Na2CuCl3 (I4/mmm)

Na2CuCl3 was derived from Na2AgCl3 (I4/mmm; itself a constructed crystal) by replacing Ag by Cu.

Method
Structure relaxed by HSE06 in the program VASP. Also run on that structure: RPA@r2SCAN (VASP). Relaxed separately: r2SCAN (VASP).

Computing times, on virtual CPUs of a shared Intel Xeon server
Method | k-points | One run
HSE06 (VASP) | 4×4×4 | not given
r2SCAN (VASP) | 6×6×6 | not given
SCAN (GPAW) | 6×6×6 | 3.2 min on 6 CPUs
TASK (GPAW) | 6×6×6 | 4.1 min on 2 CPUs
HSEsol (VASP) | 4×4×4 | not given
RPA@r2SCAN (VASP) | n/a | not given
One run is the wall time to compute the 6-atom cell from scratch, at fixed geometry with those k-points, plus any analysis of its bands, orbitals and charges, which differs between methods. Semilocal runs correct the energies, forces and stresses of HSE06 (VASP) and HSEsol (VASP) for a coarse k-mesh, and a single run's time leaves them out. The RPA's time for a cell covers about twenty starts of its program, on the primitive cell and several k-meshes, which count as one run.

The RPA's numerical error is about 5 meV per atom in a crystal with a clear gap and 15 in one without, or at times three times that, so it doesn't resolve smaller differences. The HSE06 k-mesh is coarse, which can put its gap about 0.05 eV off.

Properties
Band gap (eV): HSE06 gives 3.11, r2SCAN gives 1.66
Formation energy (eV/atom): HSE06 gives −1.416, r2SCAN gives −1.501, RPA@r2SCAN gives −1.569
Volume per atom (Å³): HSE06 gives 20.58, r2SCAN gives 19.78
Harmonic-mean electron mass (m_e): HSE06 gives 0.376, r2SCAN gives 0.398

In HSE06 the gap is indirect; the valence edge is mainly Cu d; the conduction edge is mainly Cu s and Cl s. Local-orbital LDA in the program GPAW disagrees on the band gap, giving 0.81 eV. TASK in the program GPAW disagrees on the harmonic-mean electron mass, giving 0.504 m_e.

Stability
At 0 K, PBEsol in the program VASP finds it unstable, with imaginary vibration at the zone centre (down to 100i cm⁻¹).

Structure
The crystal is tetragonal, I4/mmm (No. 139), with a = 3.928 Å, c = 16.005 Å. Its sites are Na 4e (0, 0, 0.3354); Cl 2b (0, 0, 1/2), 4e (0, 0, 0.1572); Cu 2a (0, 0, 0). Na has 6 Cl at 2.63 to 2.85 Å; Cu has 6 Cl at 2.52 to 2.78 Å.